Relaxed surfaces of NbTi2Mo2 (I4/mmm)

Miller indices refer to the conventional cell with roughly a = 3.2 Å, c = 16.2 Å. A slab's termination, or an adsorbate's site, needn't be the most stable one. Unless it was free, the lattice is the bulk crystal's, which may come from another functional.

A (110) slab (8 Mo, 4 Nb and 8 Ti atoms), relaxed in r2SCAN:
20
Lattice="4.5472 0 0 -2.2736 7.9958 0 0 0 21.6008" pbc="T T F"
Nb 0 0 7.493
Mo 2.274 1.565 7.457
Ti 0 3.049 7.537
Ti 2.274 4.946 7.537
Mo 0 6.431 7.457
Ti 2.274 3.09 9.576
Ti 0 4.906 9.576
Nb 2.274 0 9.663
Mo 0 1.623 9.665
Mo 2.274 6.372 9.665
Nb 0 0 11.938
Mo 2.274 1.623 11.936
Mo 0 6.372 11.936
Ti 0 3.09 12.024
Ti 2.274 4.906 12.024
Nb 2.274 0 14.108
Mo 0 1.565 14.144
Ti 2.274 3.049 14.063
Ti 0 4.946 14.063
Mo 2.274 6.431 14.144

A (110) slab with O added as an adsorbate (16 Mo, 8 Nb, 1 O and 16 Ti atoms), relaxed in r2SCAN with the first 20 atoms held:
41
Lattice="2.2736 7.9958 0 -9.0944 0 0 0 0 21.6008" pbc="T T F"
Nb -4.547 0 6.243
Nb 0 0 6.243
Mo -6.821 1.565 6.207
Mo -2.274 1.565 6.207
Mo -4.547 6.431 6.207
Mo 0 6.431 6.207
Ti -4.547 3.049 6.288
Ti 0 3.049 6.288
Ti -6.821 4.946 6.288
Ti -2.274 4.946 6.288
Ti -6.821 3.09 8.327
Ti -2.274 3.09 8.327
Ti -4.547 4.906 8.327
Ti 0 4.906 8.327
Nb -6.821 0 8.413
Nb -2.274 0 8.413
Mo -4.547 1.623 8.415
Mo 0 1.623 8.415
Mo -6.821 6.372 8.415
Mo -2.274 6.372 8.415
Nb -0.003 0.02 10.67
Mo -6.818 1.639 10.697
Mo -2.284 1.627 10.703
Ti -6.817 4.915 10.743
Ti -2.264 4.878 10.74
Mo -4.551 6.382 10.661
Mo 0.012 6.355 10.675
Nb -2.271 7.935 10.655
Ti -4.55 3.086 10.82
Ti 0.002 3.084 10.77
Nb -6.902 0.045 12.85
Ti -6.714 3.081 12.828
Ti -2.379 3.063 12.839
Ti 0.021 4.878 12.812
Mo -4.556 1.223 12.903
Mo -0.017 1.64 12.939
Ti -4.532 5.142 12.905
Mo -2.2 6.343 12.92
Mo -6.842 6.457 12.879
Nb 0.061 7.97 12.851
O -4.553 3.25 13.124

A (110) slab with O added as an adsorbate (16 Mo, 8 Nb, 1 O and 16 Ti atoms), relaxed in r2SCAN with the first 20 atoms held:
41
Lattice="2.2736 7.9958 0 -9.0944 0 0 0 0 21.6008" pbc="T T F"
Nb -4.547 0 6.243
Nb 0 0 6.243
Mo -6.821 1.565 6.207
Mo -2.274 1.565 6.207
Mo -4.547 6.431 6.207
Mo 0 6.431 6.207
Ti -4.547 3.049 6.288
Ti 0 3.049 6.288
Ti -6.821 4.946 6.288
Ti -2.274 4.946 6.288
Ti -6.821 3.09 8.327
Ti -2.274 3.09 8.327
Ti -4.547 4.906 8.327
Ti 0 4.906 8.327
Nb -6.821 0 8.413
Nb -2.274 0 8.413
Mo -4.547 1.623 8.415
Mo 0 1.623 8.415
Mo -6.821 6.372 8.415
Mo -2.274 6.372 8.415
Nb -9.073 0.005 10.677
Nb -4.554 0.002 10.675
Mo -2.284 1.604 10.679
Mo -6.823 1.657 10.68
Ti -6.824 4.917 10.718
Mo 0 6.343 10.699
Mo -4.546 6.388 10.694
Ti -4.56 3.085 10.759
Ti -0.008 3.086 10.801
Ti -2.291 4.895 10.783
Ti -2.325 2.993 12.81
Ti -4.479 4.95 12.801
Nb 0.013 7.929 12.801
Nb -6.793 0.038 12.871
Mo -0.003 1.484 12.869
Mo -4.581 1.576 12.89
Mo -6.798 6.307 12.946
Mo -2.317 6.466 12.905
Ti -6.925 3.162 12.953
Ti -0.112 4.887 12.98
O -7.543 4.698 13.956

A (110) slab (16 Mo, 8 Nb and 16 Ti atoms), relaxed in HSE06+D4 with the first 20 atoms held:
40
Lattice="2.2736 7.9958 0 -9.0944 0 0 0 0 21.6008" pbc="T T F"
Nb -4.547 0 6.243
Nb 0 0 6.243
Mo -6.821 1.565 6.207
Mo -2.274 1.565 6.207
Mo -4.547 6.431 6.207
Mo 0 6.431 6.207
Ti -4.547 3.049 6.288
Ti 0 3.049 6.288
Ti -6.821 4.946 6.288
Ti -2.274 4.946 6.288
Ti -6.821 3.09 8.327
Ti -2.274 3.09 8.327
Ti -4.547 4.906 8.327
Ti 0 4.906 8.327
Nb -6.821 0 8.413
Nb -2.274 0 8.413
Mo -4.547 1.623 8.415
Mo 0 1.623 8.415
Mo -6.821 6.372 8.415
Mo -2.274 6.372 8.415
Nb -4.547 0 10.667
Nb 0 0 10.667
Mo -6.822 1.607 10.651
Mo -2.275 1.607 10.651
Mo -4.546 6.389 10.651
Mo 0.001 6.389 10.651
Ti -4.548 3.068 10.752
Ti -0.001 3.068 10.752
Ti -6.82 4.928 10.752
Ti -2.273 4.928 10.752
Ti -6.823 3.03 12.72
Ti -2.276 3.03 12.72
Ti -4.545 4.966 12.72
Ti 0.002 4.966 12.72
Nb -6.821 0 12.787
Nb -2.274 0 12.787
Mo -4.549 1.56 12.839
Mo -0.002 1.56 12.839
Mo -6.819 6.436 12.839
Mo -2.271 6.436 12.839

A (110) slab with O added as an adsorbate (16 Mo, 8 Nb, 1 O and 16 Ti atoms), relaxed in HSE06+D4 with the first 20 atoms held:
41
Lattice="2.2736 7.9958 0 -9.0944 0 0 0 0 21.6008" pbc="T T F"
Nb -4.547 0 6.243
Nb 0 0 6.243
Mo -6.821 1.565 6.207
Mo -2.274 1.565 6.207
Mo -4.547 6.431 6.207
Mo 0 6.431 6.207
Ti -4.547 3.049 6.288
Ti 0 3.049 6.288
Ti -6.821 4.946 6.288
Ti -2.274 4.946 6.288
Ti -6.821 3.09 8.327
Ti -2.274 3.09 8.327
Ti -4.547 4.906 8.327
Ti 0 4.906 8.327
Nb -6.821 0 8.413
Nb -2.274 0 8.413
Mo -4.547 1.623 8.415
Mo 0 1.623 8.415
Mo -6.821 6.372 8.415
Mo -2.274 6.372 8.415
Nb 0.002 0.015 10.641
Mo -4.549 6.389 10.625
Mo 0.011 6.372 10.64
Nb -2.273 7.927 10.631
Mo -6.822 1.631 10.664
Mo -2.281 1.621 10.668
Ti -6.816 4.933 10.725
Ti -2.264 4.887 10.714
Ti -4.555 3.061 10.786
Ti 0.001 3.065 10.769
Ti -6.725 3.075 12.742
Ti -2.376 3.053 12.749
Ti 0.015 4.906 12.708
Nb -6.888 0.042 12.783
Ti -4.531 5.127 12.815
Mo -6.831 6.47 12.815
Nb 0.06 7.977 12.778
Mo -4.566 1.224 12.857
Mo -0.014 1.613 12.89
Mo -2.2 6.342 12.853
O -4.556 3.249 13.035
